Relaxed surfaces of V4Nb2O9 (P1)

Miller indices refer to the conventional cell with roughly a = 5.2 Å, b = 5.2 Å, c = 7.3 Å, alpha = 83.2°, beta = 103.7°, gamma = 120.0°. A slab's termination, or an adsorbate's site, needn't be the most stable one. Unless it was free, the lattice is the bulk crystal's, which may come from another functional.

A (1-11) slab (8 Nb, 36 O and 16 V atoms, net moment 2 μB), relaxed in r2SCAN with the first 24 atoms held:
60
Lattice="5.1138 0 0 1.7166 9.234 0 0 0 27.9487" pbc="T T F"
Nb 5.091 0.146 11.635
O 3.386 4.573 11.56
O 2.621 7.44 11.82
Nb 2.543 2.77 11.904
O 1.687 0.943 12.195
V 1.681 5.579 12.236
O 0.909 3.685 12.65
V 4.275 8.37 12.693
O 5.02 6.428 13.044
V 4.304 4.479 13.345
O 6.04 9.158 13.421
O 3.405 2.71 13.753
O 2.622 5.418 14.195
V 1.702 3.523 14.496
O 3.345 8.219 14.538
O 0.824 1.757 14.962
Nb 4.245 6.565 15.037
O 5.172 4.625 15.223
Nb 6.811 9.189 15.306
V 4.232 2.763 15.639
O 5.955 7.362 15.598
O 3.461 0.87 16.052
V 1.712 5.555 16.095
O 2.457 3.613 16.447
O 0.936 1.725 7.496
O 1.523 4.477 7.695
V 6.789 9.204 7.671
O 5.889 7.317 8.057
O 3.442 1.085 8.259
Nb 2.338 2.784 8.26
O 4.148 3.742 8.571
Nb 5.223 5.455 8.591
V 4.229 8.42 8.83
O 3.533 6.47 9.191
V 5.033 1.952 9.263
O 0.71 0.016 9.599
V 1.781 7.303 9.865
O 1.683 2.74 10.033
O 5.994 5.499 10.353
O 5.239 8.217 10.816
O 4.144 1.79 11.123
V 4.266 6.354 11.081
V 1.747 1.671 16.75
O 3.508 6.353 16.831
O 2.56 9.101 17.09
O 5.147 2.573 17.591
V 4.284 0.671 17.935
O 5.907 5.387 17.94
O 5 8.252 18.433
Nb 1.666 3.733 18.547
O 2.584 1.749 18.65
Nb 4.226 6.276 18.81
V 3.222 9.189 18.887
O 3.4 4.524 19.139
V 4.267 2.662 19.459
O 2.707 7.311 19.467
O 4.996 0.775 19.842
V 6.203 8.102 19.897
O 0.831 3.49 20.127
O 5.194 6.572 20.368

A (001) slab (4 Nb, 18 O and 8 V atoms), relaxed in r2SCAN with the first 11 atoms held:
30
Lattice="5.1002 0 0 -2.5421 4.428 0 0 0 27.8767" pbc="T T F"
Nb 3.395 2.941 11.179
O -0.774 1.517 12.146
O 1.699 2.882 12.135
O 1.627 0.032 12.15
Nb 0.852 1.468 13.372
O 2.551 1.482 14.505
O 0.049 2.905 14.541
O 0.027 0.058 14.553
V 1.751 2.982 15.607
V -0.797 4.408 15.605
V 4.192 1.489 15.748
O 1.78 0.149 7.614
O -0.716 1.545 7.599
O 1.724 2.974 7.666
V -1.63 3.024 8.273
V 3.461 0.053 8.427
V 0.873 1.501 8.67
O 2.685 1.524 9.798
O -0.114 3.039 9.785
O 2.559 4.343 9.799
V 3.393 0.004 11.069
O 0.912 1.48 16.781
O 0.811 4.326 16.948
O -1.721 3.075 16.956
V 1.74 0.26 18.272
Nb 1.723 2.781 18.266
O 2.847 1.482 19.44
O 0.192 3.254 19.517
O -2.32 4.218 19.459
Nb -0.436 1.503 19.896

A (1-10) slab (6 Nb, 27 O and 12 V atoms), relaxed in r2SCAN with the first 15 atoms held:
45
Lattice="5.1138 0 0 -0.846 7.2649 0 0 0 27.2515" pbc="T T F"
O 0.824 4.954 11.715
V 4.232 6.16 11.841
O 3.303 0.024 12.158
O 1.628 2.307 12.639
Nb -0.019 3.523 12.863
O 3.461 4.681 13.093
V 1.742 5.708 13.337
O 0.059 6.936 13.647
Nb 2.529 1.079 13.854
O 4.239 2.045 13.976
O 0.843 4.336 14.526
V 4.253 5.402 14.801
O 2.61 6.716 14.927
V -0.005 0.682 15.262
O 1.761 1.719 15.537
O 3.153 5.737 7.387
V 1.629 7.021 7.867
O 0.884 0.923 7.977
O 4.058 3.119 8.299
Nb 2.659 4.418 8.724
O 0.858 5.438 8.753
V 4.289 6.595 8.91
O 3.486 0.569 9.377
Nb -0.012 1.969 9.393
O 1.657 2.939 9.664
O 3.44 5.244 10.25
V 1.665 6.304 10.465
O 0.883 0.319 10.574
V 2.569 1.588 10.975
O 4.373 2.597 11.187
O 3.421 4.066 16.053
V 1.678 5.27 16.163
O -0.096 6.393 16.49
O 4.192 1.395 16.98
Nb 2.642 2.6 17.116
O 1.009 3.837 17.497
V 4.371 4.802 17.708
O 2.637 6.024 17.954
Nb 0.021 0.152 18.311
O 1.628 1.288 18.374
O 3.351 3.438 18.787
V 1.822 4.576 19.167
O 0.201 5.873 19.193
V 1.747 7.17 19.342
O 4.269 0.584 19.911

A (10-1) slab (6 Nb, 27 O and 12 V atoms, net moment 2 μB), relaxed in r2SCAN with the first 15 atoms held:
45
Lattice="5.1059 0 0 -1.6923 7.7033 0 0 0 26.59" pbc="T T F"
O -0.715 3.977 11.475
V 2.616 2.875 11.871
O 3.373 6.679 11.9
V 0.047 5.716 12.345
O 0.909 1.809 12.42
O 1.694 4.537 12.938
V -0.014 3.337 13.358
O 0.882 7.302 13.372
Nb 2.58 6.371 13.652
O 3.367 2.35 13.751
O -0.885 5.078 14.128
Nb 1.721 1.262 14.182
O 0.09 0.117 14.611
V 2.586 3.915 14.742
O 0.888 2.876 15.115
O 1.719 2.338 7.493
O 0.842 5.005 7.911
V 0.109 1.386 8.031
V 2.516 4.012 8.3
O 3.533 0.211 8.404
O 4.19 2.897 8.843
V 2.462 1.632 9.09
O 3.398 5.676 9.174
Nb -0.011 4.746 9.48
O 0.852 0.599 9.698
O 1.673 3.354 10.046
Nb 2.563 7.256 10.108
O 0.939 6.122 10.542
V 0.016 2.212 10.63
O 3.382 1.207 10.903
O 1.866 5.667 15.582
O 2.548 0.647 15.935
V 0.084 4.612 15.962
V 2.638 7.408 16.432
O 3.443 3.506 16.496
O -0.867 6.192 16.998
V 2.541 5.07 17.513
O 0.181 1.223 17.664
Nb 2.031 0.538 17.846
O 0.804 4.065 17.892
Nb 4.256 2.874 18.089
O 1.63 6.763 18.135
V -0.057 5.734 18.738
O 2.874 1.794 18.98
O 3.655 4.431 19.151

A (2-12) slab (12 Nb, 54 O and 24 V atoms, net moment 2 μB), relaxed in r2SCAN with the first 34 atoms held:
90
Lattice="8.8561 0 0 -0.0093 9.8391 0 0 0 25.9468" pbc="T T F"
O 0.035 6.618 11.078
O 2.885 6.562 11.116
O 5.949 6.515 11.181
Nb 1.469 8.039 11.36
O 5.91 9.446 11.526
V 0.024 4.622 11.611
O 2.905 9.441 11.585
O 0.058 9.461 11.581
V 4.416 0.957 11.706
V 7.418 0.958 11.708
V 1.497 1.134 11.728
Nb 2.947 4.698 11.682
O 8.774 2.542 11.947
O 3.063 2.557 11.93
O 5.932 2.42 12.011
O 4.467 4.857 12.922
O 1.525 4.753 13.025
O 7.317 4.8 12.96
Nb 5.902 6.278 13.204
O 1.487 7.685 13.37
O 4.49 7.699 13.425
O 7.338 7.68 13.429
V 4.457 2.861 13.455
Nb 7.38 2.937 13.526
V 2.985 9.036 13.552
V 8.84 9.034 13.55
V 5.92 9.211 13.572
O 4.35 0.781 13.791
O 7.495 0.796 13.774
O 1.508 0.658 13.855
O 2.894 3.039 14.804
O 0.044 3.095 14.766
O 5.958 2.992 14.869
Nb 1.478 4.516 15.048
O 0.148 0.192 7.347
O 2.816 0.109 7.402
Nb 1.422 1.41 7.779
O 0.154 3.124 7.822
O 2.844 3.131 7.824
O 5.941 3.356 7.778
V 8.835 8.084 7.925
V 4.414 4.466 8.003
V 7.436 4.421 8.05
O 3.145 6.14 8.083
O 8.716 6.05 8.126
Nb 2.865 8.113 8.092
V 1.488 4.692 8.195
O 5.968 5.872 8.428
O 4.613 8.398 9.01
O 7.261 8.383 9.162
O 1.383 8.238 9.316
Nb 5.886 9.767 9.634
O 1.499 1.342 9.699
O 4.493 1.373 9.703
O 7.319 1.358 9.71
V 4.491 6.399 9.749
V 3.005 2.744 9.824
V 8.837 2.722 9.841
Nb 7.376 6.484 9.756
V 5.914 2.908 9.9
O 4.318 4.336 10.039
O 7.508 4.318 10.043
O 1.502 4.177 10.193
O 5.999 5.935 15.183
V 8.826 1.121 15.326
O 0.085 5.928 15.34
O 2.935 5.916 15.33
V 4.453 7.242 15.393
V 7.526 7.326 15.375
V 1.504 7.462 15.449
Nb 2.963 1.189 15.531
O 5.943 8.717 15.622
O 3.12 8.882 15.648
O 8.757 8.889 15.626
O 1.524 1.255 16.586
O 7.277 1.336 16.823
O 4.482 1.394 16.783
Nb 5.925 2.952 16.779
O 1.54 4.319 16.97
V 5.938 5.75 17.11
V 4.578 9.159 17.154
O 7.281 4.215 17.298
O 4.578 4.254 17.297
V 8.815 5.607 17.34
V 2.982 5.672 17.32
Nb 7.031 9.286 17.311
O 1.539 6.878 17.415
O 4.409 7.068 17.422
O 7.425 7.183 17.399
O 5.822 9.359 18.682

A (011) slab (6 Nb, 27 O and 12 V atoms), relaxed in r2SCAN with the first 15 atoms held:
45
Lattice="5.1002 0 0 -0.8459 8.3785 0 0 0 25.3719" pbc="T T F"
O 3.48 0.091 11.15
O 4.208 2.893 11.217
O 3.435 5.655 11.182
V 0.054 4.721 11.672
Nb 2.549 1.665 11.848
Nb 4.26 7.402 11.755
O 0.853 0.821 12.303
O 1.683 3.57 12.306
O 0.859 6.448 12.366
V 2.5 5.396 13.028
V 0.003 2.547 13.071
O 4.367 4.445 13.63
O 3.458 7.169 13.594
O 3.339 1.642 13.651
V 0.06 6.304 14.222
O 1.022 3.602 7.378
O 0.16 6.333 7.369
O 1.606 0.659 7.514
V 2.538 2.37 7.894
Nb 1.559 5.283 8.128
Nb -0.654 7.945 8.159
O 2.666 6.968 8.3
O 4.206 1.251 8.403
O 3.325 4.159 8.547
V -0.059 3.082 9.171
V 2.614 0.246 9.266
O 1.829 2.121 9.829
O 0.886 4.886 9.855
O 0.015 7.716 9.913
V 2.623 3.956 10.445
O 0.904 2.416 14.922
O 0.865 8.032 14.899
O 1.665 5.224 14.952
V 2.584 7.079 15.408
Nb 2.497 1.409 15.523
Nb -0.022 4.008 15.728
O 3.383 3.124 16.144
O 4.218 5.926 16.066
O 4.219 0.383 16.207
V -0.008 7.712 16.713
V 2.535 4.899 16.756
O 1.874 1.023 17.343
O 0.854 3.999 17.312
O 1.748 6.716 17.353
V 2.515 8.308 17.943

A (10-2) slab (8 Nb, 36 O and 16 V atoms, net moment 2 μB), relaxed in r2SCAN with the first 24 atoms held:
60
Lattice="5.1059 0 0 0.8743 10.2485 0 0 0 26.6753" pbc="T T F"
O 0.806 5.635 11.113
O 4.215 9.467 11.466
V 2.559 1.049 11.75
O 1.824 2.987 11.8
V 2.586 4.929 11.905
O 3.421 6.793 12.215
Nb 2.568 8.642 12.294
O 0.861 0.245 12.507
V 5.155 2.135 12.603
Nb 5.119 6.051 12.843
O 4.233 4.084 12.919
O 0.937 7.762 13.144
O 3.448 1.376 13.531
V 2.526 3.151 13.782
O 1.655 5.055 13.794
O 3.373 8.818 14.183
O 0.801 2.403 14.537
V 5.126 4.233 14.821
O 4.391 6.171 14.871
V 5.152 8.113 14.975
O 0.882 9.977 15.285
Nb 4.26 1.577 15.365
O 3.427 3.428 15.577
V 2.616 5.319 15.673
O 4.186 5.471 7.455
O 2.612 8.82 7.739
V 3.11 6.997 7.857
O 3.388 2.443 8.17
O 1.458 6.422 8.36
V 1.012 8.295 8.757
O 5.218 10.023 8.799
V 5.084 1.7 8.874
O 0.802 3.64 8.996
Nb 4.97 5.389 9.138
O 4.328 7.37 9.328
V 3.43 9.239 9.555
Nb 2.478 2.836 9.668
O 1.634 0.891 9.857
O 3.414 4.609 10.073
O 1.727 8.388 10.497
O 4.203 1.859 10.731
V 5.919 10.189 10.691
Nb 2.582 9.264 15.917
O 1.679 7.261 16.019
O 2.648 0.693 16.202
O 0.886 4.563 16.603
V 5.021 6.348 16.898
O 4.209 8.252 16.895
O 0.167 1.737 17.179
O 3.274 5.579 17.69
V 2.501 7.435 17.87
O 1.936 9.362 17.97
V 1.838 0.997 18.093
Nb 1.529 4.648 18.399
V 5.248 8.799 18.584
O 2.521 2.948 18.706
O 0.886 6.605 18.719
Nb 4.29 2.071 18.76
O 3.539 0.291 19.042
O 5.204 3.779 19.269

A (11-3) slab (12 Nb, 54 O and 24 V atoms, net moment 2 μB), relaxed in r2SCAN with the first 34 atoms held:
90
Lattice="8.8325 0 0 -2.9374 9.8574 0 0 0 25.9437" pbc="T T F"
Nb -1.464 8.776 10.881
O 2.925 7.254 11.081
O 5.978 7.303 11.11
O -0.032 7.357 11.172
O 7.349 4.96 12.059
O 1.403 5.04 12.205
O 4.522 5.068 12.172
V 3.013 3.575 12.304
V -0.039 3.489 12.421
Nb 1.487 7.188 12.394
O 7.308 2.115 12.524
V 5.874 3.521 12.45
V 4.445 7.131 12.484
O 4.43 2.104 12.566
O 1.487 2.18 12.576
Nb 5.893 0.688 12.726
O -1.488 9.024 12.926
O 1.565 9.073 12.956
O 4.388 9.126 13.017
O 2.936 6.73 13.904
O 0.109 6.838 14.017
V -1.4 5.345 14.149
O 5.822 6.809 14.051
Nb 5.907 8.958 14.239
V 1.461 5.291 14.296
V 4.381 5.259 14.266
V 0.032 8.901 14.33
O 0.017 3.874 14.412
O 2.895 3.884 14.37
O 5.906 3.949 14.421
Nb 1.48 2.458 14.572
O 5.869 0.936 14.772
O 0.089 0.985 14.801
O 2.912 1.039 14.863
O 2.965 3.677 7.327
O 7.427 1.403 8.411
O 4.512 1.495 8.552
Nb 1.734 3.657 8.643
V 8.715 0.017 8.737
O 1.46 1.493 8.688
O 4.317 8.436 8.676
O 1.648 8.497 8.704
V 3.065 0.084 8.796
V 6.012 0.159 8.756
V 4.376 3.533 8.793
O -1.452 8.664 8.926
O 1.593 5.591 9.127
O 4.384 5.627 9.15
Nb 2.93 7.155 9.18
O -1.476 5.508 9.341
O 2.937 3.169 10.235
O 0.144 3.31 10.322
O 5.785 3.297 10.338
V 7.423 1.83 10.436
Nb 5.916 5.441 10.394
V 4.367 1.695 10.581
V 1.406 1.76 10.649
V 0.072 5.383 10.629
O -0.006 0.329 10.7
O 5.903 0.406 10.716
O 2.867 0.378 10.783
O -1.463 8.526 15.763
O 1.412 8.562 15.912
O 4.512 8.628 15.901
V 3.029 7.141 16.032
V 7.319 0.81 16.183
Nb 4.438 0.893 16.165
V -0.045 7.044 16.156
V 5.877 7.109 16.199
Nb 5.903 4.245 16.299
O -1.52 5.667 16.254
O 1.506 5.696 16.256
O 4.45 5.652 16.286
O 1.632 2.709 16.651
O 4.524 2.823 16.724
O 7.172 2.821 16.899
O 5.846 0.35 17.531
Nb 0.088 2.604 17.716
O -0.118 0.599 17.792
O 3.118 0.564 17.815
V -1.354 8.903 17.785
V 1.439 8.84 17.928
V 3.09 2.638 18.032
V 4.428 8.824 17.956
O 2.871 7.389 18.139
O 5.954 7.662 18.088
Nb 1.606 5.739 18.162
O 0.124 7.336 18.185
O 0.206 4.358 18.497
O 2.842 4.482 18.72

A (101) slab (8 Nb, 36 O and 16 V atoms), relaxed in r2SCAN with the first 24 atoms held:
60
Lattice="5.1059 0 0 -1.7195 9.238 0 0 0 27.9526" pbc="T T F"
O 4.295 3.646 11.549
V 0.866 8.358 11.562
O -0.065 6.484 11.831
Nb 0.002 1.833 11.887
V 0.896 4.63 12.235
O -0.913 9.201 12.206
O 1.648 2.721 12.648
Nb 3.4 7.507 12.752
O 2.672 5.494 13.025
V 3.373 3.53 13.338
O 1.701 8.189 13.445
O 4.274 1.761 13.75
O -0.026 4.461 14.203
V 0.867 2.576 14.495
O -0.783 7.336 14.481
O 1.756 0.825 14.955
V 3.433 5.536 14.969
O 2.502 3.662 15.237
Nb 0.849 8.25 15.294
V 3.463 1.808 15.642
O 1.653 6.38 15.613
O 2.495 9.138 16.055
Nb 0.86 4.686 16.158
O 0.132 2.672 16.431
O 1.716 0.838 7.54
O 1.105 3.627 7.642
V 0.984 8.334 7.737
O 1.774 6.482 8.02
V 0.165 1.911 8.193
O 4.256 0.133 8.354
Nb 2.351 4.585 8.55
O 3.51 2.875 8.651
V 3.314 7.576 8.979
O -0.995 5.629 9.161
Nb 2.64 1.22 9.258
O 0.114 8.327 9.561
V 0.783 6.39 9.876
O 0.922 1.816 10.049
O 1.681 4.588 10.357
O 2.494 7.274 10.822
O 3.508 0.895 11.038
V 3.425 5.412 11.075
V 0.809 0.702 16.745
O -0.818 5.351 16.848
O 0.022 8.153 17.115
O 2.512 1.629 17.574
O 1.788 4.515 17.872
V 1.725 8.963 17.903
V 0.856 2.715 18.408
O 2.632 7.287 18.552
O -0.053 0.818 18.675
Nb 3.423 5.341 18.879
V -0.72 8.265 18.89
O 4.198 3.475 19.158
Nb 3.131 1.838 19.478
O -0.171 6.376 19.521
O 1.001 9.081 19.838
V 1.454 7.055 20.114
O 1.662 2.518 20.268
O 2.502 5.461 20.456
